Relaxed structures from a DFT study of CHNH adsorbed on Pt(111)

They can include metastable forms and reference structures, such as a clean host or a free molecule. Learned potentials proposed many of the starting structures, and made any amorphous part.

A slab (CH2NPt76), relaxed in rev-vdW-DF2 with the first 38 atoms held:
80
Lattice="12.1874 0 0 -6.0937 10.5546 0 0 0 22.5" pbc="T T F"
Pt 0 0 6
Pt 4.811 0.555 6
Pt 9.622 1.111 6
Pt 2.245 1.667 6
Pt 7.056 2.222 6
Pt -0.321 2.777 6
Pt 4.49 3.333 6
Pt 9.301 3.889 6
Pt 1.924 4.444 6
Pt 6.735 5 6
Pt -0.641 5.555 6
Pt 4.169 6.111 6
Pt -3.207 6.666 6
Pt 1.604 7.222 6
Pt 6.414 7.777 6
Pt -0.962 8.333 6
Pt 3.849 8.888 6
Pt -3.528 9.444 6
Pt 1.283 9.999 6
Pt 3.207 0.37 8.283
Pt 8.018 0.926 8.283
Pt 0.641 1.481 8.283
Pt 5.452 2.037 8.283
Pt 10.263 2.592 8.283
Pt 2.886 3.148 8.283
Pt 7.697 3.703 8.283
Pt 0.321 4.259 8.283
Pt 5.132 4.814 8.283
Pt -2.245 5.37 8.283
Pt 2.566 5.925 8.283
Pt 7.377 6.481 8.283
Pt 0 7.036 8.283
Pt 4.811 7.592 8.283
Pt -2.566 8.147 8.283
Pt 2.245 8.703 8.283
Pt -5.132 9.258 8.283
Pt -0.321 9.814 8.283
Pt 4.49 10.369 8.283
Pt 1.61 0.183 10.523
Pt 6.423 0.746 10.544
Pt 11.231 1.292 10.536
Pt 3.857 1.854 10.534
Pt 8.666 2.415 10.537
Pt 1.29 2.964 10.539
Pt 6.112 3.529 10.54
Pt -1.279 4.069 10.531
Pt 3.538 4.632 10.538
Pt 0.973 5.746 10.532
Pt 5.785 6.297 10.543
Pt 3.21 7.412 10.533
Pt 5.463 9.069 10.537
Pt 2.884 10.179 10.535
Pt 8.364 5.217 10.596
Pt -1.602 6.854 10.561
Pt -4.149 7.946 10.571
Pt 0.609 8.518 10.611
Pt -1.91 9.623 10.565
Pt 0.007 0.019 12.835
Pt 4.83 0.595 12.829
Pt 9.647 1.116 12.831
Pt 2.266 1.688 12.833
Pt 7.076 2.238 12.839
Pt -0.3 2.775 12.833
Pt 4.508 3.352 12.832
Pt 9.321 3.874 12.837
Pt 1.957 4.445 12.834
Pt 6.741 5.002 12.847
Pt -0.587 5.519 12.789
Pt 4.198 6.123 12.834
Pt 1.667 7.214 12.841
Pt 6.412 7.798 12.838
Pt 3.866 8.905 12.836
Pt -3.554 9.506 12.797
Pt 1.331 10.035 12.849
Pt -0.873 8.357 12.942
Pt -3.202 6.66 12.996
C -2.6 7.184 14.783
N -1.56 7.943 14.82
H -3.1 6.858 15.708
H -1.149 8.274 15.697

A slab (CH2NPt76), relaxed in rev-vdW-DF2 with the first 38 atoms held:
80
Lattice="12.1874 0 0 -6.0937 10.5546 0 0 0 22.5" pbc="T T F"
Pt 0 0 6
Pt 4.811 0.555 6
Pt 9.622 1.111 6
Pt 2.245 1.667 6
Pt 7.056 2.222 6
Pt -0.321 2.777 6
Pt 4.49 3.333 6
Pt 9.301 3.889 6
Pt 1.924 4.444 6
Pt 6.735 5 6
Pt -0.641 5.555 6
Pt 4.169 6.111 6
Pt -3.207 6.666 6
Pt 1.604 7.222 6
Pt 6.414 7.777 6
Pt -0.962 8.333 6
Pt 3.849 8.888 6
Pt -3.528 9.444 6
Pt 1.283 9.999 6
Pt 3.207 0.37 8.283
Pt 8.018 0.926 8.283
Pt 0.641 1.481 8.283
Pt 5.452 2.037 8.283
Pt 10.263 2.592 8.283
Pt 2.886 3.148 8.283
Pt 7.697 3.703 8.283
Pt 0.321 4.259 8.283
Pt 5.132 4.814 8.283
Pt -2.245 5.37 8.283
Pt 2.566 5.925 8.283
Pt 7.377 6.481 8.283
Pt 0 7.036 8.283
Pt 4.811 7.592 8.283
Pt -2.566 8.147 8.283
Pt 2.245 8.703 8.283
Pt -5.132 9.258 8.283
Pt -0.321 9.814 8.283
Pt 4.49 10.369 8.283
Pt 1.608 0.183 10.528
Pt 6.416 0.741 10.537
Pt 11.226 1.307 10.533
Pt 3.851 1.845 10.531
Pt 8.672 2.42 10.539
Pt 1.284 2.962 10.536
Pt 6.1 3.52 10.537
Pt 3.534 4.63 10.532
Pt 8.348 5.19 10.536
Pt 5.769 6.298 10.535
Pt -4.167 7.964 10.538
Pt 5.442 9.071 10.534
Pt 2.887 10.187 10.535
Pt -1.262 4.107 10.576
Pt 0.965 5.748 10.562
Pt -1.585 6.851 10.576
Pt 3.182 7.403 10.565
Pt 0.643 8.506 10.583
Pt -1.9 9.599 10.605
Pt 12.175 0.007 12.828
Pt 4.811 0.646 12.846
Pt 9.632 1.125 12.829
Pt 2.247 1.673 12.836
Pt 7.077 2.254 12.833
Pt -0.312 2.756 12.841
Pt 4.514 3.355 12.833
Pt 9.321 3.911 12.835
Pt 1.976 4.397 12.819
Pt 6.748 5.016 12.831
Pt 4.201 6.108 12.842
Pt -3.219 6.674 12.812
Pt 6.399 7.794 12.832
Pt 3.836 8.891 12.835
Pt -3.596 9.484 12.842
Pt 1.301 10.039 12.81
Pt -0.586 5.509 12.949
Pt 1.656 7.174 12.943
Pt -1.067 8.499 12.929
C 0.222 6.641 14.481
N -0.489 7.737 14.699
H 0.665 6.114 15.34
H -0.532 8.194 15.614

A slab (CH2NPt76), relaxed in rev-vdW-DF2 with the first 38 atoms held:
80
Lattice="12.1874 0 0 -6.0937 10.5546 0 0 0 22.5" pbc="T T F"
Pt 0 0 6
Pt 4.811 0.555 6
Pt 9.622 1.111 6
Pt 2.245 1.667 6
Pt 7.056 2.222 6
Pt -0.321 2.777 6
Pt 4.49 3.333 6
Pt 9.301 3.889 6
Pt 1.924 4.444 6
Pt 6.735 5 6
Pt -0.641 5.555 6
Pt 4.169 6.111 6
Pt -3.207 6.666 6
Pt 1.604 7.222 6
Pt 6.414 7.777 6
Pt -0.962 8.333 6
Pt 3.849 8.888 6
Pt -3.528 9.444 6
Pt 1.283 9.999 6
Pt 3.207 0.37 8.283
Pt 8.018 0.926 8.283
Pt 0.641 1.481 8.283
Pt 5.452 2.037 8.283
Pt 10.263 2.592 8.283
Pt 2.886 3.148 8.283
Pt 7.697 3.703 8.283
Pt 0.321 4.259 8.283
Pt 5.132 4.814 8.283
Pt -2.245 5.37 8.283
Pt 2.566 5.925 8.283
Pt 7.377 6.481 8.283
Pt 0 7.036 8.283
Pt 4.811 7.592 8.283
Pt -2.566 8.147 8.283
Pt 2.245 8.703 8.283
Pt -5.132 9.258 8.283
Pt -0.321 9.814 8.283
Pt 4.49 10.369 8.283
Pt 6.407 0.736 10.536
Pt 3.851 1.852 10.53
Pt 8.669 2.401 10.535
Pt 1.273 2.964 10.532
Pt 6.096 3.518 10.535
Pt -1.288 4.068 10.534
Pt 3.522 4.631 10.539
Pt 8.339 5.188 10.539
Pt 0.952 5.745 10.538
Pt 5.773 6.296 10.523
Pt -1.61 6.856 10.542
Pt 3.202 7.41 10.535
Pt 0.623 8.524 10.538
Pt 2.88 10.185 10.543
Pt 1.603 0.179 10.562
Pt 11.247 1.261 10.613
Pt -4.162 7.981 10.569
Pt 5.454 9.082 10.563
Pt -1.963 9.629 10.599
Pt 4.824 0.58 12.835
Pt 2.259 1.734 12.787
Pt 7.052 2.239 12.831
Pt -0.334 2.839 12.842
Pt 4.495 3.352 12.83
Pt 9.293 3.896 12.84
Pt 1.919 4.476 12.833
Pt 6.729 4.997 12.832
Pt -0.653 5.578 12.837
Pt 4.154 6.124 12.83
Pt -3.209 6.654 12.836
Pt 1.593 7.234 12.831
Pt 6.392 7.726 12.793
Pt -0.949 8.337 12.849
Pt 3.822 8.891 12.827
Pt 1.273 10.012 12.839
Pt 12.132 0.071 12.947
Pt 9.579 1.139 12.852
Pt -3.515 9.451 12.998
C -4.266 9.717 14.787
N -5.444 10.238 14.824
H -3.731 9.454 15.711
H -5.934 10.434 15.702
